Relaxed structures: BaHfP2O8

Biaxial strain was applied to BaHfP2O8 in the (0001) plane. Positive strain is tensile. The atoms and the rest of the lattice relaxed, so that the only stress is the imposed one.

BaHfP2O8 (P-3m1), relaxed in r2SCAN:
{"group": "P-3m1", "cell": {"a": 5.263, "c": 7.516}, "sites": [["Ba", "1a", 0, 0, 0], ["Hf", "1b", 0, 0, 0.5], ["O", "2d", "1/3", "2/3", 0.0558], ["O", "6i", 0.1752, 0.3504, 0.3292], ["P", "2d", "1/3", "2/3", 0.256]]}

BaHfP2O8 (P-3m1), -1.5% biaxial strain in the (0001) plane, relaxed in r2SCAN:
{"group": "P-3m1", "cell": {"a": 5.184, "c": 7.608}, "sites": [["Ba", "1a", 0, 0, 0], ["Hf", "1b", 0, 0, 0.5], ["O", "2d", "1/3", "2/3", 0.0568], ["O", "6i", 0.1739, 0.3477, 0.3275], ["P", "2d", "1/3", "2/3", 0.2546]]}

BaHfP2O8 (P-3m1), -1.5% biaxial strain in the (0001) plane, relaxed in PBEsol:
{"group": "P-3m1", "cell": {"a": 5.183, "c": 7.537}, "sites": [["Ba", "1a", 0, 0, 0], ["Hf", "1b", 0, 0, 0.5], ["O", "2d", "1/3", "2/3", 0.0507], ["O", "6i", 0.1731, 0.3462, 0.3256], ["P", "2d", "1/3", "2/3", 0.2513]]}

BaHfP2O8 (P-3m1), -0.75% biaxial strain in the (0001) plane, relaxed in r2SCAN:
{"group": "P-3m1", "cell": {"a": 5.224, "c": 7.562}, "sites": [["Ba", "1a", 0, 0, 0], ["Hf", "1b", 0, 0, 0.5], ["O", "2d", "1/3", "2/3", 0.0563], ["O", "6i", 0.1745, 0.3491, 0.3284], ["P", "2d", "1/3", "2/3", 0.2553]]}

BaHfP2O8 (P-3m1), -0.75% biaxial strain in the (0001) plane, relaxed in PBEsol:
{"group": "P-3m1", "cell": {"a": 5.222, "c": 7.492}, "sites": [["Ba", "1a", 0, 0, 0], ["Hf", "1b", 0, 0, 0.5], ["O", "2d", "1/3", "2/3", 0.0503], ["O", "6i", 0.1738, 0.3476, 0.3264], ["P", "2d", "1/3", "2/3", 0.252]]}

BaHfP2O8 (P-3m1), +0.75% biaxial strain in the (0001) plane, relaxed in r2SCAN:
{"group": "P-3m1", "cell": {"a": 5.303, "c": 7.476}, "sites": [["Ba", "1a", 0, 0, 0], ["Hf", "1b", 0, 0, 0.5], ["O", "2d", "1/3", "2/3", 0.0557], ["O", "6i", 0.1759, 0.3517, 0.3302], ["P", "2d", "1/3", "2/3", 0.2569]]}

BaHfP2O8 (P-3m1), +0.75% biaxial strain in the (0001) plane, relaxed in PBEsol:
{"group": "P-3m1", "cell": {"a": 5.301, "c": 7.409}, "sites": [["Ba", "1a", 0, 0, 0], ["Hf", "1b", 0, 0, 0.5], ["O", "2d", "1/3", "2/3", 0.0498], ["O", "6i", 0.1751, 0.3502, 0.3283], ["P", "2d", "1/3", "2/3", 0.2537]]}

BaHfP2O8 (P-3m1), +1.5% biaxial strain in the (0001) plane, relaxed in r2SCAN:
{"group": "P-3m1", "cell": {"a": 5.342, "c": 7.437}, "sites": [["Ba", "1a", 0, 0, 0], ["Hf", "1b", 0, 0, 0.5], ["O", "2d", "1/3", "2/3", 0.0556], ["O", "6i", 0.1765, 0.353, 0.3311], ["P", "2d", "1/3", "2/3", 0.2578]]}

BaHfP2O8 (P-3m1), +1.5% biaxial strain in the (0001) plane, relaxed in PBEsol:
{"group": "P-3m1", "cell": {"a": 5.34, "c": 7.37}, "sites": [["Ba", "1a", 0, 0, 0], ["Hf", "1b", 0, 0, 0.5], ["O", "2d", "1/3", "2/3", 0.0497], ["O", "6i", 0.1757, 0.3514, 0.3294], ["P", "2d", "1/3", "2/3", 0.2547]]}

BaHfP2O8 (P-3m1), +1.5% biaxial strain in the (0001) plane, other dimensions held, relaxed in r2SCAN:
{"group": "P-3m1", "cell": {"a": 5.342, "c": 7.518}, "sites": [["Ba", "1a", 0, 0, 0], ["Hf", "1b", 0, 0, 0.5], ["O", "2d", "1/3", "2/3", 0.0599], ["O", "6i", 0.1764, 0.3528, 0.3324], ["P", "2d", "1/3", "2/3", 0.2601]]}

BaHfP2O8 (P-3m1), +1.5% biaxial strain in the (0001) plane, other dimensions held, relaxed in PBEsol:
{"group": "P-3m1", "cell": {"a": 5.34, "c": 7.449}, "sites": [["Ba", "1a", 0, 0, 0], ["Hf", "1b", 0, 0, 0.5], ["O", "2d", "1/3", "2/3", 0.0541], ["O", "6i", 0.1756, 0.3513, 0.3306], ["P", "2d", "1/3", "2/3", 0.257]]}
